Relaxed crystal structures

SrSc2Te4 (Pnma), relaxed in r2SCAN+rVV10:
{"group": "Pnma", "cell": {"a": 13.203, "b": 4.229, "c": 15.368}, "sites": [["Sr", "4c", 0.238, 0.25, 0.1729], ["Sc", "4c", 0.0536, 0.25, 0.3883], ["Sc", "4c", 0.0845, 0.25, 0.9059], ["Te", "4c", 0.0933, 0.25, 0.5735], ["Te", "4c", 0.2981, 0.25, 0.8424], ["Te", "4c", 0.3757, 0.25, 0.5324], ["Te", "4c", 0.4682, 0.25, 0.2857]]}

SrY2Te4 (Pnma), relaxed in r2SCAN+rVV10:
{"group": "Pnma", "cell": {"a": 13.608, "b": 4.398, "c": 15.96}, "sites": [["Sr", "4c", 0.2405, 0.25, 0.1701], ["Y", "4c", 0.057, 0.25, 0.3883], ["Y", "4c", 0.0868, 0.25, 0.9063], ["Te", "4c", 0.0957, 0.25, 0.5763], ["Te", "4c", 0.2971, 0.25, 0.8305], ["Te", "4c", 0.371, 0.25, 0.5362], ["Te", "4c", 0.4677, 0.25, 0.2852]]}

Ba2SiTe4 (P21/m), relaxed in r2SCAN+rVV10:
{"group": "P2_1/m", "cell": {"a": 7.484, "b": 7.605, "c": 9.637, "beta": 108.85}, "sites": [["Ba", "2e", 0.7786, 0.25, 0.5751], ["Ba", "2e", 0.7173, 0.25, 0.0496], ["Si", "2e", 0.2911, 0.25, 0.2076], ["Te", "2e", 0.1259, 0.25, 0.9353], ["Te", "2e", 0.0924, 0.25, 0.3738], ["Te", "4f", 0.5094, 0.9925, 0.2702]]}

RuMo2Te4 (P-1), relaxed in r2SCAN+rVV10:
{"group": "P-1", "cell": {"a": 7.169, "b": 7.047, "c": 7.039, "alpha": 94.55, "beta": 94.83, "gamma": 92.96}, "sites": [["Ru", "2i", 0.244, 0.4089, 0.5475], ["Mo", "2i", 0.5487, 0.2472, 0.4162], ["Mo", "2i", 0.4107, 0.5373, 0.2452], ["Te", "2i", 0.3807, 0.1248, 0.7346], ["Te", "2i", 0.7316, 0.3739, 0.1235], ["Te", "2i", 0.1108, 0.7153, 0.3787], ["Te", "2i", 0.2069, 0.2011, 0.2126]]}

Ba2ThTe4 (I-42d), relaxed in r2SCAN+rVV10:
{"group": "I-42d", "cell": {"a": 9.882, "c": 10.164}, "sites": [["Th", "4a", 0, 0, 0], ["Ba", "8d", 0.6136, 0.25, 0.125], ["Te", "16e", 0.0697, 0.8165, 0.2868]]}

BaLu2Te4 (Pnma), relaxed in r2SCAN+rVV10:
{"group": "Pnma", "cell": {"a": 13.57, "b": 4.386, "c": 15.948}, "sites": [["Ba", "4c", 0.2381, 0.25, 0.1704], ["Lu", "4c", 0.0573, 0.25, 0.3902], ["Lu", "4c", 0.0815, 0.25, 0.9037], ["Te", "4c", 0.0907, 0.25, 0.575], ["Te", "4c", 0.2962, 0.25, 0.8438], ["Te", "4c", 0.3748, 0.25, 0.5284], ["Te", "4c", 0.4719, 0.25, 0.2843]]}

Cu2WTe4 (I-42m), relaxed in r2SCAN+rVV10:
{"group": "I-42m", "cell": {"a": 5.728, "c": 11.866}, "sites": [["W", "2a", 0, 0, 0], ["Cu", "4c", 0, 0.5, 0], ["Te", "8i", 0.2509, 0.2509, 0.1326]]}

Mg2ThTe4 (Pnma), relaxed in r2SCAN+rVV10:
{"group": "Pnma", "cell": {"a": 12.995, "b": 4.262, "c": 14.868}, "sites": [["Th", "4c", 0.2453, 0.25, 0.1638], ["Mg", "4c", 0.0592, 0.25, 0.3814], ["Mg", "4c", 0.0897, 0.25, 0.8997], ["Te", "4c", 0.0986, 0.25, 0.5701], ["Te", "4c", 0.2946, 0.25, 0.8228], ["Te", "4c", 0.3766, 0.25, 0.5427], ["Te", "4c", 0.4596, 0.25, 0.2842]]}

BaTm2Te4 (Pnma), relaxed in r2SCAN+rVV10:
{"group": "Pnma", "cell": {"a": 13.605, "b": 4.403, "c": 16.011}, "sites": [["Ba", "4c", 0.2381, 0.25, 0.1701], ["Tm", "4c", 0.0577, 0.25, 0.3903], ["Tm", "4c", 0.0815, 0.25, 0.9037], ["Te", "4c", 0.0908, 0.25, 0.5754], ["Te", "4c", 0.296, 0.25, 0.8425], ["Te", "4c", 0.3742, 0.25, 0.5286], ["Te", "4c", 0.4721, 0.25, 0.2842]]}
